Relaxed point defects in AgSSr2F3 (P4/nmm)

Each is one defect in a periodic cell, named by the atoms that it adds and removes. Nearby atoms may have rearranged, and its site needn't be the most stable one. Unless it was free, the lattice is the bulk crystal's, which may come from another functional.

Sr in place of one S atom (Ag16F48S15Sr33, charge +4), relaxed in r2SCAN:
112
Lattice="8.154 8.154 0 -8.154 8.154 0 0 0 14.9076" pbc="T T T"
S 1.019 4.442 1.707
S 1.02 13.921 1.705
S -3.057 5.096 1.787
S 5.094 5.095 1.787
S -3.207 9.173 1.862
S 1.019 9.172 1.88
S 5.247 9.175 1.862
Sr -7.138 9.167 2.619
Sr -1.311 3.297 3.211
Sr -4.801 6.895 3.212
Sr 6.838 6.893 3.215
Sr -1.015 7.175 3.163
Sr 3.053 7.175 3.162
Sr -1.017 11.168 3.162
Sr 3.054 11.17 3.162
Sr -4.805 11.45 3.211
F -0.85 1.016 4.181
F -5.27 9.173 4.177
F 1.017 2.865 4.292
F -7.136 7.323 4.298
F 1.019 7.108 4.501
F 1.019 11.239 4.499
F -1.026 5.158 4.624
F 3.063 5.157 4.624
F -1.024 9.172 4.562
F 3.063 9.174 4.562
F -1.027 13.185 4.624
F 3.064 13.188 4.623
F -2.98 7.128 4.677
F 5.015 7.13 4.678
F -2.982 11.216 4.677
F 5.018 11.221 4.676
Sr 1.018 5.128 6.036
Sr 1.02 9.174 6.011
Sr 1.019 13.221 6.034
Sr 1.019 1.019 6.088
Sr -3.058 5.097 6.144
Sr 5.096 5.096 6.143
Sr -2.997 9.172 6.078
Sr 5.037 9.175 6.076
F -1.02 1.02 7.365
F 1.02 3.057 7.389
F -7.135 7.137 7.39
F 1.019 7.136 7.437
F -5.095 9.174 7.364
F 1.02 11.212 7.436
F -0.998 5.094 7.481
F 3.036 5.095 7.481
F -3.057 7.15 7.503
F 5.096 7.15 7.501
F -1.002 9.172 7.465
F 3.042 9.175 7.464
F -3.056 11.197 7.502
F 5.096 11.198 7.502
F -0.998 13.252 7.48
F 3.036 13.253 7.481
Sr -1.018 3.065 8.902
Sr 3.056 3.065 8.902
Sr -5.097 7.129 8.902
Sr -1.006 7.138 8.916
Sr 3.046 7.139 8.914
Sr -1.006 11.208 8.915
Sr 3.045 11.209 8.915
Sr -1.017 15.282 8.901
F -1.015 1.02 10.286
F 1.019 3.071 10.328
F -5.099 9.175 10.287
F 1.02 15.277 10.328
F -3.057 3.063 10.356
F -5.098 5.1 10.363
F -1.017 5.093 10.364
F 3.056 5.094 10.363
F -3.058 7.131 10.356
F 1.02 7.133 10.359
F 5.098 7.13 10.355
F -1.018 9.174 10.367
F 3.057 9.174 10.366
F -3.058 11.217 10.356
F 1.02 11.215 10.359
F -1.017 13.253 10.362
Sr 1.02 1.021 11.661
Sr -3.057 5.096 11.703
Sr 1.02 5.1 11.715
Sr 5.097 5.096 11.701
Sr -3.075 9.174 11.694
Sr 1.02 9.174 11.705
Sr 5.114 9.174 11.693
Sr 1.02 13.247 11.714
S -1.023 2.993 13.167
S -1.017 7.145 13.218
S 3.058 7.143 13.219
S -5.089 7.202 13.163
S 7.13 7.203 13.161
S -5.092 11.145 13.167
S -1.016 11.205 13.221
S 3.056 11.204 13.22
Ag 1.02 2.798 14.646
Ag -7.134 7.399 14.635
Ag -2.971 3.507 14.76
Ag -3.15 6.68 14.76
Ag 5.198 6.675 14.758
Ag 1.019 7.688 14.808
Ag 6.773 9.172 14.85
Ag 1.026 10.65 14.808
Ag -3.145 11.661 14.76
Ag -0.58 5.301 14.871
Ag 2.618 5.302 14.873
Ag -4.733 9.173 14.851
Ag -1.558 9.171 14.874
Ag 3.6 9.163 14.873
Ag -0.567 13.039 14.876
Ag 2.613 13.046 14.874

Sr in place of one S atom (Ag16F48S15Sr33, charge +3, atomic moments summing to 0.5 μB), relaxed in r2SCAN:
112
Lattice="8.154 8.154 0 -8.154 8.154 0 0 0 14.9076" pbc="T T T"
Ag -4.809 9.177 0.036
Ag 6.848 9.173 0.036
S 1.019 4.637 1.759
S -3.057 5.096 1.767
S 5.094 5.095 1.769
S 1.02 13.732 1.757
S -3.134 9.171 1.867
S 1.019 9.173 1.868
S 5.174 9.174 1.868
Sr -7.136 9.162 2.711
Sr -0.995 7.158 3.137
Sr 3.033 7.161 3.136
Sr -0.998 11.182 3.137
Sr 3.036 11.186 3.137
Sr -1.309 3.296 3.158
Sr -4.8 6.893 3.16
Sr 6.839 6.892 3.162
Sr -4.807 11.451 3.158
F -0.883 1.015 4.227
F -5.234 9.171 4.225
F 1.018 2.875 4.311
F -7.135 7.307 4.323
F 1.02 7.113 4.522
F 1.019 11.235 4.519
F -1.027 5.137 4.617
F 3.066 5.139 4.616
F 5.019 7.12 4.65
F -1.016 9.171 4.554
F 3.055 9.175 4.554
F -2.986 11.225 4.648
F 5.023 11.23 4.648
F -1.03 13.203 4.616
F 3.066 13.207 4.617
F -2.982 7.116 4.65
Sr 1.019 5.118 6.022
Sr -3.008 9.172 6.037
Sr 1.019 9.174 6.005
Sr 5.047 9.175 6.036
Sr 1.019 13.23 6.021
Sr 1.019 1.018 6.111
Sr -3.057 5.096 6.123
Sr 5.095 5.095 6.121
F 1.02 3.056 7.401
F -7.135 7.136 7.403
F 1.02 7.133 7.435
F -5.091 9.174 7.377
F 7.129 9.174 7.378
F 1.019 11.215 7.435
F -1 5.091 7.476
F 3.039 5.092 7.475
F -3.06 7.153 7.485
F 5.098 7.153 7.484
F -1.011 9.172 7.453
F 3.05 9.175 7.452
F -3.06 11.193 7.484
F 5.099 11.194 7.485
F -1.001 13.255 7.475
F 3.039 13.257 7.475
Sr -1.021 3.061 8.913
Sr 3.06 3.061 8.912
Sr -5.094 7.132 8.913
Sr -1.011 7.14 8.911
Sr 3.05 7.141 8.91
Sr 7.132 7.132 8.912
Sr -1.011 11.206 8.91
Sr 3.049 11.207 8.91
F -1.01 1.019 10.313
F 1.019 3.059 10.332
F -7.134 7.135 10.333
F 1.02 7.131 10.348
F -5.104 9.174 10.313
F 1.019 11.216 10.348
F -3.058 3.058 10.351
F -5.095 5.097 10.351
F -1.02 5.096 10.351
F 3.058 5.096 10.351
F -3.057 7.135 10.351
F 5.096 7.135 10.35
F -1.023 9.174 10.358
F 3.062 9.174 10.358
F -3.057 11.212 10.351
F -1.019 13.251 10.351
Sr 1.02 1.021 11.728
Sr -3.057 5.097 11.718
Sr 1.019 5.09 11.722
Sr 5.096 5.097 11.717
Sr -3.08 9.174 11.725
Sr 1.02 9.174 11.708
Sr 5.12 9.174 11.724
Sr 1.02 13.258 11.722
S -1.015 3.034 13.175
S -1.014 7.149 13.198
S 3.055 7.147 13.198
S -5.096 7.161 13.173
S 7.136 7.161 13.172
S -5.098 11.188 13.175
S -1.013 11.201 13.2
S 3.053 11.2 13.2
Ag 1.019 2.636 14.795
Ag -2.984 3.477 14.759
Ag -0.563 5.241 14.818
Ag 2.603 5.237 14.817
Ag -3.134 6.715 14.761
Ag 5.175 6.709 14.759
Ag -7.134 7.562 14.782
Ag 1.022 7.664 14.805
Ag 1.022 10.679 14.806
Ag -3.128 11.633 14.758
Ag -0.557 13.106 14.82
Ag 2.599 13.106 14.82
Ag -1.53 9.172 14.859
Ag 3.573 9.167 14.858

Sr in place of one Ag atom (Ag15F48S16Sr33, charge +1), relaxed in r2SCAN:
112
Lattice="8.154 8.154 0 -8.154 8.154 0 0 0 14.9076" pbc="T T T"
Ag 0.887 3.157 0.005
Ag -5.095 5.114 0.027
Ag -1.009 5.095 0.01
Ag 3.043 5.06 0.029
Ag 3.061 9.177 0.007
Ag -1.028 13.241 0.011
S 1.009 9.174 1.738
S 5.107 9.173 1.738
S 0.942 1.021 1.788
S -3.062 5.1 1.77
S 1.023 5.094 1.771
S 5.092 5.092 1.77
S -2.981 9.174 1.788
S 1.025 13.256 1.769
Sr 3.058 7.152 3.134
Sr 3.058 11.194 3.133
Sr -1.035 3.056 3.159
Sr 3.057 3.099 3.222
Sr -5.094 7.091 3.224
Sr -1.003 7.137 3.158
Sr 7.119 7.135 3.158
Sr -1.004 11.21 3.158
F 1.015 3.061 4.572
F -1.019 5.096 4.563
F 3.057 5.118 4.573
F -3.052 7.13 4.572
F 1.026 7.136 4.557
F 5.089 7.136 4.557
F -5.096 9.172 4.561
F -1.012 9.173 4.571
F 3.058 9.173 4.553
F 7.128 9.173 4.571
F -3.054 11.215 4.571
F 1.027 11.21 4.556
F 5.089 11.21 4.557
F -1.019 13.249 4.564
F 3.059 13.227 4.574
F 1.016 15.284 4.57
Sr 1.013 1.019 6.013
Sr -3.053 5.088 6.012
Sr 1.016 5.103 6.012
Sr 5.1 5.103 6.012
Sr -3.05 9.173 6.013
Sr 1.024 9.172 6.005
Sr 5.092 9.173 6.006
Sr 1.016 13.242 6.012
F 1.018 3.059 7.453
F -5.095 5.094 7.451
F -1.018 5.095 7.453
F 3.058 5.096 7.452
F -3.056 7.132 7.453
F 1.021 7.135 7.452
F 5.095 7.135 7.452
F -5.096 9.172 7.454
F -1.017 9.172 7.454
F 3.058 9.172 7.452
F 7.134 9.172 7.454
F -3.056 11.212 7.453
F 1.021 11.21 7.452
F 5.096 11.21 7.452
F -1.019 13.249 7.453
F 1.019 15.287 7.453
Sr -1.026 3.061 8.893
Sr 3.058 3.063 8.893
Sr -5.096 7.127 8.893
Sr -1.01 7.129 8.893
Sr 3.058 7.137 8.9
Sr 7.127 7.13 8.893
Sr -1.011 11.214 8.893
Sr 3.059 11.206 8.899
F 1.015 3.061 10.335
F -1.018 5.095 10.343
F 3.058 5.101 10.336
F -3.053 7.128 10.333
F 1.021 7.14 10.349
F 5.095 7.14 10.348
F -5.096 9.172 10.349
F -0.996 9.171 10.332
F 7.113 9.173 10.332
F -3.053 11.214 10.335
F 1.021 11.203 10.347
F 5.096 11.203 10.347
F -1.019 13.249 10.342
F 3.058 13.242 10.334
F 1.015 15.284 10.334
F 3.059 9.172 10.351
Sr 0.974 1.018 11.682
Sr -3.058 5.078 11.746
Sr 1.021 5.11 11.749
Sr 5.095 5.11 11.747
Sr -3.012 9.17 11.682
Sr 1.02 13.232 11.746
Sr 1.038 9.172 11.771
Sr 5.079 9.172 11.772
S -1.015 3.052 13.138
S 3.059 3.132 13.123
S -5.095 7.048 13.115
S -1.021 7.14 13.136
S 7.137 7.139 13.135
S -1.021 11.207 13.137
S 3.058 7.123 13.167
S 3.059 11.219 13.167
Ag -2.934 7.004 14.895
Ag 1.029 7.142 14.898
Ag 5.078 7.124 14.899
Sr -5.097 9.164 14.903
Ag -1.04 9.169 14.895
Ag 7.141 9.155 14.896
Ag 1.022 11.207 14.898
Ag 5.097 11.209 14.898
Ag -2.945 11.325 14.898
Ag 0.895 15.156 14.893
